Relaxed structures: Sn(100) on Sr-ended SrZrO3(101) (orthorhombic perovskite structure)

The metal film is strained to fit the substrate, and the learned potential PET-MAD placed it. DFT then relaxed the substrate's upper half and the film's two nearest planes, with the rest of the film rigid.

The strained film alone (32 Sn atoms), relaxed in r2SCAN+rVV10:
32
Lattice="0 -8.1875 0 8.2028 0 0 0 0 29.7544" pbc="T T F"
Sn 7.549 -0.511 14.409
Sn 3.492 -4.576 14.455
Sn 7.71 -4.477 14.477
Sn 3.593 -0.379 14.462
Sn 5.641 -6.517 15.384
Sn 1.547 -2.416 15.39
Sn 1.406 -6.659 15.451
Sn 5.529 -2.552 15.452
Sn 7.614 -0.465 17.42
Sn 3.511 -4.563 17.462
Sn 7.692 -4.49 17.477
Sn 3.591 -0.397 17.509
Sn 5.648 -6.527 18.432
Sn 1.54 -2.434 18.435
Sn 1.45 -6.626 18.527
Sn 5.575 -2.513 18.533
Sn 4.093 -8.069 21.386
Sn 0.505 -7.558 21.386
Sn 6.144 -6.023 21.386
Sn 2.555 -5.511 21.386
Sn 8.195 -3.976 21.386
Sn 4.606 -3.464 21.386
Sn 2.043 -1.929 21.386
Sn 6.657 -1.417 21.386
Sn 1.017 -7.046 24.32
Sn 5.631 -6.534 24.32
Sn 3.068 -4.999 24.32
Sn 7.682 -4.487 24.32
Sn 5.119 -2.952 24.32
Sn 1.53 -2.441 24.32
Sn 7.169 -0.905 24.32
Sn 3.581 -0.394 24.32

The substrate's slab alone (24 O, 8 Sr and 8 Zr atoms), relaxed in r2SCAN+rVV10:
40
Lattice="0 -8.1875 0 8.2028 0 0 0 0 29.7544" pbc="T T F"
O 4.224 -6.146 5.5
O 2.16 -3.95 5.731
O 8.1 -2.052 5.69
O 2.164 -0.163 5.724
Zr 4.196 -8.124 5.964
Zr 4.192 -4.167 5.963
Zr 0.12 -4.082 5.985
Zr 0.126 -0.016 5.985
O 4.343 -2.051 6.148
O 0.217 -6.143 6.198
O 6.255 -8.082 6.282
O 6.255 -4.208 6.286
Sr 2.253 -2.051 7.576
Sr 6.393 -2.047 7.815
O 3.889 -7.863 7.914
O 3.889 -4.418 7.914
O 0.383 -3.769 7.916
O 0.383 -0.325 7.916
Sr 6.082 -6.141 8.014
Sr 2.035 -6.141 8.07
O 7.949 -6.14 9.674
O 3.724 -2.046 9.722
O 6.225 -3.712 9.773
O 6.225 -0.38 9.772
Zr 4.166 -8.186 10.014
Zr 0.083 -4.069 10.03
Zr 4.166 -4.094 10.014
Zr 0.083 -0.024 10.03
O 2.116 -7.764 10.214
O 4.605 -6.14 10.169
O 2.116 -4.514 10.215
O 0.361 -2.046 10.441
Sr 2.435 -2.048 11.837
Sr 6.214 -2.046 11.776
Sr 6.317 -6.14 11.893
O 8.084 -7.814 12.032
Sr 1.787 -6.14 11.981
O 8.084 -4.464 12.033
O 4.312 -3.724 12.006
O 4.311 -0.369 12.006

The strained film alone (32 Sn atoms), relaxed in r2SCAN+rVV10:
32
Lattice="0 -8.1875 0 8.2028 0 0 0 0 29.7544" pbc="T T F"
Sn 3.404 -8.12 14.267
Sn 7.679 -7.946 14.262
Sn 5.455 -6.073 14.267
Sn 1.527 -5.899 14.262
Sn 7.506 -4.026 14.267
Sn 3.578 -3.852 14.262
Sn 1.354 -1.979 14.267
Sn 5.629 -1.806 14.262
Sn 0.178 -7.246 17.157
Sn 4.775 -6.751 17.162
Sn 2.229 -5.199 17.157
Sn 6.825 -4.705 17.162
Sn 4.28 -3.152 17.157
Sn 0.673 -2.658 17.162
Sn 6.33 -1.105 17.157
Sn 2.724 -0.611 17.162
Sn 7.852 -7.774 20.161
Sn 5.289 -6.238 20.161
Sn 1.7 -5.727 20.161
Sn 7.34 -4.192 20.161
Sn 3.751 -3.68 20.161
Sn 1.188 -2.145 20.161
Sn 5.802 -1.633 20.161
Sn 3.238 -0.098 20.161
Sn 0.162 -7.262 23.095
Sn 4.777 -6.75 23.095
Sn 2.213 -5.215 23.095
Sn 6.827 -4.703 23.095
Sn 4.264 -3.168 23.095
Sn 0.675 -2.657 23.095
Sn 6.314 -1.121 23.095
Sn 2.726 -0.61 23.095
